Relaxed surfaces of TbPt2CuGa2 (Cmmm)

Miller indices refer to the conventional cell with roughly a = 5.3 Å, b = 9.2 Å, c = 4.2 Å. A slab's termination, or an adsorbate's site, needn't be the most stable one. Unless it was free, the lattice is the bulk crystal's, which may come from another functional.

A (001) slab (2 Cu, 4 Ga, 4 Pt and 2 Tb atoms), relaxed in RPBE with the first 6 atoms held:
12
Lattice="5.3155 0 0 2.6045 4.6337 0 0 0 21.8853" pbc="T T F"
Tb 0 0 6.531
Pt 2.6 1.521 6.506
Pt 5.32 3.113 6.506
Ga 2.658 0 8.608
Ga 1.302 2.317 8.608
Cu 3.96 2.317 8.608
Tb 0 0 10.723
Pt 2.615 1.53 10.778
Pt 5.305 3.104 10.778
Cu 3.96 2.317 12.92
Ga 2.658 0 13.007
Ga 1.302 2.317 13.007

A (001) slab (2 Cu, 4 Ga, 4 Pt and 2 Tb atoms), relaxed in RPBE with the first 6 atoms held:
12
Lattice="5.3155 0 0 2.6045 4.6337 0 0 0 21.8853" pbc="T T F"
Ga 2.658 0 6.38
Ga 1.302 2.317 6.38
Cu 3.96 2.317 6.453
Tb 0 0 8.608
Pt 2.634 1.541 8.608
Pt 5.286 3.092 8.608
Ga 2.658 0 10.769
Ga 1.302 2.317 10.769
Cu 3.96 2.317 10.777
Tb 0 0 12.852
Pt 2.595 1.518 12.874
Pt 5.325 3.115 12.874

A (001) slab with CO added as an adsorbate (1 C, 2 Cu, 4 Ga, 1 O, 4 Pt and 2 Tb atoms), relaxed in RPBE with the first 6 atoms held:
14
Lattice="5.3155 0 0 2.6045 4.6337 0 0 0 21.8853" pbc="T T F"
Ga 2.658 0 6.38
Ga 1.302 2.317 6.38
Cu 3.96 2.317 6.453
Tb 0 0 8.608
Pt 2.634 1.541 8.608
Pt 5.286 3.092 8.608
Ga 2.628 0.02 10.78
Ga 1.309 2.291 10.781
Cu 3.914 2.286 10.797
Tb 0.031 0.02 12.843
Pt 5.334 3.124 12.818
Pt 2.68 1.568 13.088
C 2.654 1.558 14.965
O 2.635 1.546 16.131

A (001) slab with CO added as an adsorbate (1 C, 2 Cu, 4 Ga, 1 O, 4 Pt and 2 Tb atoms), relaxed in RPBE with the first 6 atoms held:
14
Lattice="5.3155 0 0 2.6045 4.6337 0 0 0 21.8853" pbc="T T F"
Ga 2.658 0 6.38
Ga 1.302 2.317 6.38
Cu 3.96 2.317 6.453
Tb 0 0 8.608
Pt 2.634 1.541 8.608
Pt 5.286 3.092 8.608
Cu 3.96 2.317 10.745
Ga 2.658 0 10.784
Ga 1.302 2.317 10.784
Tb 0 0 12.823
Pt 2.631 1.539 12.964
Pt 5.289 3.094 12.964
C 3.96 2.317 14.361
O 3.96 2.317 15.553

A (001) slab with CO added as an adsorbate (1 C, 2 Cu, 4 Ga, 1 O, 4 Pt and 2 Tb atoms), relaxed in RPBE with the first 6 atoms held:
14
Lattice="5.3155 0 0 2.6045 4.6337 0 0 0 21.8853" pbc="T T F"
Ga 2.658 0 6.38
Ga 1.302 2.317 6.38
Cu 3.96 2.317 6.453
Tb 0 0 8.608
Pt 2.634 1.541 8.608
Pt 5.286 3.092 8.608
Cu 3.867 2.475 10.739
Ga 2.799 0.04 10.78
Ga 6.513 2.213 10.78
Pt 2.584 1.558 12.932
Pt 5.296 3.144 12.932
Tb 2.636 4.58 13.046
C 4.156 1.981 14.183
O 4.56 1.291 15.115
